Relaxed surfaces of Ra2TiHfO6 (Fm-3m)

Miller indices refer to the conventional cell with roughly a = 8.2 Å. A slab's termination, or an adsorbate's site, needn't be the most stable one. Unless it was free, the lattice is the bulk crystal's, which may come from another functional.

A (210) slab (6 Hf, 36 O, 12 Ra and 6 Ti atoms), relaxed in r2SCAN with the first 30 atoms held:
60
Lattice="8.2605 0 0 -4.1303 9.2356 0 0 0 27.9951" pbc="T T F"
O 0 0.901 11.746
O 4.13 0.947 11.654
O -2.014 5.541 11.7
Ti 0 5.541 11.7
O 2.014 5.541 11.7
Hf 4.13 5.541 11.7
Ra 2.065 2.771 12.624
Ra 6.195 2.771 12.624
O 0 7.343 12.601
O 4.13 7.434 12.647
Ti 0 0 13.547
O 2.014 0 13.547
Hf 4.13 0 13.547
O 6.247 0 13.547
O 0 4.641 13.501
O 4.13 4.595 13.593
O 0 1.801 14.448
O 4.13 1.893 14.494
Ra -2.065 6.465 14.471
Ra 2.065 6.465 14.471
O 4.13 8.335 15.348
Hf 0 3.694 15.394
O 2.116 3.694 15.394
Ti 4.13 3.694 15.394
O 6.144 3.694 15.394
O 0 8.289 15.44
Ra 2.065 0.924 16.318
Ra 6.195 0.924 16.318
O 4.13 5.495 16.295
O 0 5.587 16.341
O 0 3.128 8.131
Ra -1.933 4.717 8.946
Ra 1.933 4.717 8.946
O 0 0.031 9.028
Hf 0 1.84 9.583
O 2.359 1.845 9.588
O 5.901 1.845 9.588
O 0 6.338 9.943
O 4.13 6.257 9.858
Ti 4.13 1.955 10.135
Ra -2.191 8.262 10.618
Ra 2.191 8.262 10.618
O 4.13 3.64 10.735
O 0 3.731 10.85
Ti 0 7.522 17.098
O -1.946 7.312 17.246
O 1.946 7.312 17.246
O 4.13 2.729 17.257
O 0 2.778 17.332
Hf 4.13 7.335 17.347
O 0 0.072 18.032
O 0 9.091 18.126
Ra 2.182 4.705 18.489
Ra 6.078 4.705 18.489
Ti 0 1.651 18.803
Hf 4.13 1.839 19.044
O 4.13 6.339 18.962
O 1.856 1.859 19.19
O 6.404 1.859 19.19
O 4.13 3.467 19.959

A (100) slab (3 Hf, 18 O, 6 Ra and 3 Ti atoms), relaxed in r2SCAN with the first 10 atoms held:
30
Lattice="5.8411 0 0 0 5.8411 0 0 0 26.297" pbc="T T F"
Hf 0 0 12.09
O 1.497 1.497 12.09
O 4.345 1.497 12.09
Ti 2.921 2.921 12.09
O 1.497 4.345 12.09
O 4.345 4.345 12.09
O 2.921 2.921 14.104
O 0 0 14.207
Ra 2.921 0 14.155
Ra 0 2.921 14.155
O 1.416 1.416 7.976
O 4.425 1.416 7.976
Hf 2.921 2.921 8.027
O 1.416 4.425 7.976
O 4.425 4.425 7.976
Ti 0 0 8.105
Ra 2.921 0 9.922
Ra 0 2.921 9.922
O 0 0 9.973
O 2.921 2.921 10.016
Ti 0 0 16.31
O 1.427 1.427 16.285
O 4.414 1.427 16.285
Hf 2.921 2.921 16.261
O 1.427 4.414 16.285
O 4.414 4.414 16.285
O 0 0 18.185
Ra 2.921 0 18.249
Ra 0 2.921 18.249
O 2.921 2.921 18.302

A (211) slab (7 Hf, 42 O, 14 Ra and 7 Ti atoms), relaxed in r2SCAN:
70
Lattice="5.8411 0 0 0 14.3077 0 0 0 27.7651" pbc="T T F"
O 3.003 1.425 7.572
O 3.004 8.732 7.731
Ra 3.003 13.314 8.469
Ra 3.003 6.193 8.609
O 0.083 6.087 8.988
O 0.083 13.317 8.95
Hf 3.003 2.555 9.065
Ti 3.003 9.705 9.148
O 1.476 3.704 9.551
O 4.531 3.704 9.551
O 1.545 10.758 9.576
O 4.461 10.758 9.576
Ti 0.083 4.923 10.307
Hf 0.083 12.043 10.382
Ra 0.083 1.25 10.529
O 3.003 1.167 10.467
Ra 0.083 8.394 10.53
O 3.003 8.369 10.453
O 1.541 5.976 11.289
O 4.466 5.976 11.289
O 1.608 13.168 11.383
O 4.398 13.168 11.383
O 0.083 3.582 12.195
Hf 3.003 7.117 12.193
Ti 3.003 14.258 12.191
Ra 3.003 3.617 12.255
O 0.083 10.686 12.275
Ra 3.003 10.781 12.274
O 1.593 1.162 12.979
O 4.414 1.162 12.979
O 1.517 8.374 13.023
O 4.49 8.374 13.024
O 3.003 13.151 13.848
Hf 0.083 2.385 13.883
Ra 0.083 5.947 13.865
O 3.003 5.926 13.917
Ti 0.082 9.538 13.883
Ra 0.083 13.13 13.901
O 1.517 10.703 14.742
O 4.49 10.703 14.741
O 1.593 3.607 14.786
O 4.414 3.607 14.786
Ra 3.003 1.153 15.511
Ra 3.003 8.296 15.491
O 0.083 8.39 15.49
O 0.083 1.187 15.571
Ti 3.003 4.819 15.574
Hf 3.003 11.96 15.572
O 1.608 5.909 16.382
O 4.398 5.909 16.382
O 1.541 13.101 16.476
O 4.466 13.101 16.476
Ra 0.083 3.519 17.236
Ra 0.083 10.683 17.235
O 3.003 3.602 17.299
O 3.003 10.708 17.312
Hf 0.083 7.034 17.383
Ti 0.083 14.154 17.458
O 1.476 1.065 18.214
O 4.531 1.065 18.214
O 1.545 8.319 18.19
O 4.461 8.319 18.189
Ti 3.003 9.372 18.617
Hf 3.003 2.215 18.7
O 0.083 5.76 18.815
O 0.083 12.989 18.777
Ra 3.003 12.884 19.156
Ra 3.003 5.763 19.296
O 3.004 10.344 20.034
O 3.003 3.344 20.193

A (110) slab (4 Hf, 24 O, 8 Ra and 4 Ti atoms), relaxed in r2SCAN:
40
Lattice="5.8411 0 0 0 8.2605 0 0 0 27.6748" pbc="T T F"
O 4.629 0 8.259
O 1.657 4.13 8.265
Ra 0.091 2.104 9.236
Ra 0.091 6.156 9.236
O 2.984 2.089 9.528
O 2.984 6.171 9.528
Hf 3.233 0 9.55
Ti 2.772 4.13 9.6
O 4.587 4.13 10.664
O 1.334 0 10.817
O 1.62 4.13 11.013
O 4.398 0 11.101
Ti 0.155 0 12.29
O 0.051 2.012 12.321
Hf 5.802 4.13 12.336
O 0.051 6.249 12.321
Ra 2.964 2.059 12.431
Ra 2.964 6.202 12.431
O 1.453 0 13.726
O 4.347 4.13 13.743
O 4.415 0 13.931
O 1.467 4.13 13.948
Ra 5.797 2.071 15.243
Ra 5.797 6.189 15.243
Hf 2.96 0 15.339
O 2.87 2.119 15.353
Ti 2.766 4.13 15.385
O 2.87 6.142 15.353
O 4.364 4.13 16.573
O 1.301 0 16.662
O 1.586 4.13 16.858
O 4.175 0 17.011
Ti 0.148 0 18.075
O 5.778 2.041 18.147
Hf 5.529 4.13 18.124
O 5.778 6.22 18.147
Ra 2.829 2.026 18.439
Ra 2.829 6.234 18.439
O 1.264 0 19.41
O 4.132 4.13 19.416

A (100) slab (6 Hf, 36 O, 12 Ra and 6 Ti atoms), relaxed in r2SCAN:
60
Lattice="5.8411 0 0 0 11.6822 0 0 0 28.4135" pbc="T T F"
O 0 11.499 7.929
Ra 0 8.81 8.029
Ra 2.921 11.681 8.018
O 2.921 8.934 8.073
Ti 2.921 8.671 9.837
Hf 0 0.105 9.856
O 1.425 7.319 9.904
O 4.416 7.319 9.904
O 1.572 1.514 9.95
O 4.269 1.514 9.95
O 1.474 10.214 10.013
O 4.367 10.214 10.013
O 1.517 4.311 10.064
O 4.324 4.311 10.064
Hf 0 5.757 10.17
Ti 2.921 2.998 10.256
Ra 2.921 11.59 12.049
Ra 0 2.896 12.124
O 2.921 2.909 12.086
O 0 5.835 12.082
Ra 2.921 5.921 12.122
O 2.921 8.716 12.127
Ra 0 8.787 12.059
O 0 0.052 12.212
Ti 0 11.66 14.064
O 1.433 1.439 14.226
O 4.408 1.439 14.226
Hf 2.921 2.921 14.207
O 1.433 4.402 14.188
O 4.408 4.402 14.188
O 1.406 7.243 14.223
O 4.435 7.243 14.223
Hf 2.921 8.762 14.207
O 1.406 10.28 14.19
O 4.435 10.28 14.19
Ti 0 5.863 14.35
O 0 5.789 16.201
O 0 0.006 16.332
Ra 0 2.945 16.289
O 2.921 2.933 16.328
O 2.921 8.808 16.286
Ra 2.921 11.602 16.292
Ra 2.921 5.934 16.365
Ra 0 8.736 16.355
Hf 0 0.084 18.243
Ti 2.921 2.843 18.158
O 1.517 1.53 18.35
O 4.324 1.53 18.35
O 1.474 7.31 18.4
O 4.367 7.31 18.4
O 1.572 4.327 18.463
O 4.269 4.327 18.463
O 1.425 10.205 18.51
O 4.416 10.205 18.51
Hf 0 5.736 18.558
Ti 2.921 8.852 18.577
O 2.921 8.589 20.341
Ra 2.921 5.842 20.395
Ra 0 8.713 20.384
O 0 6.024 20.485
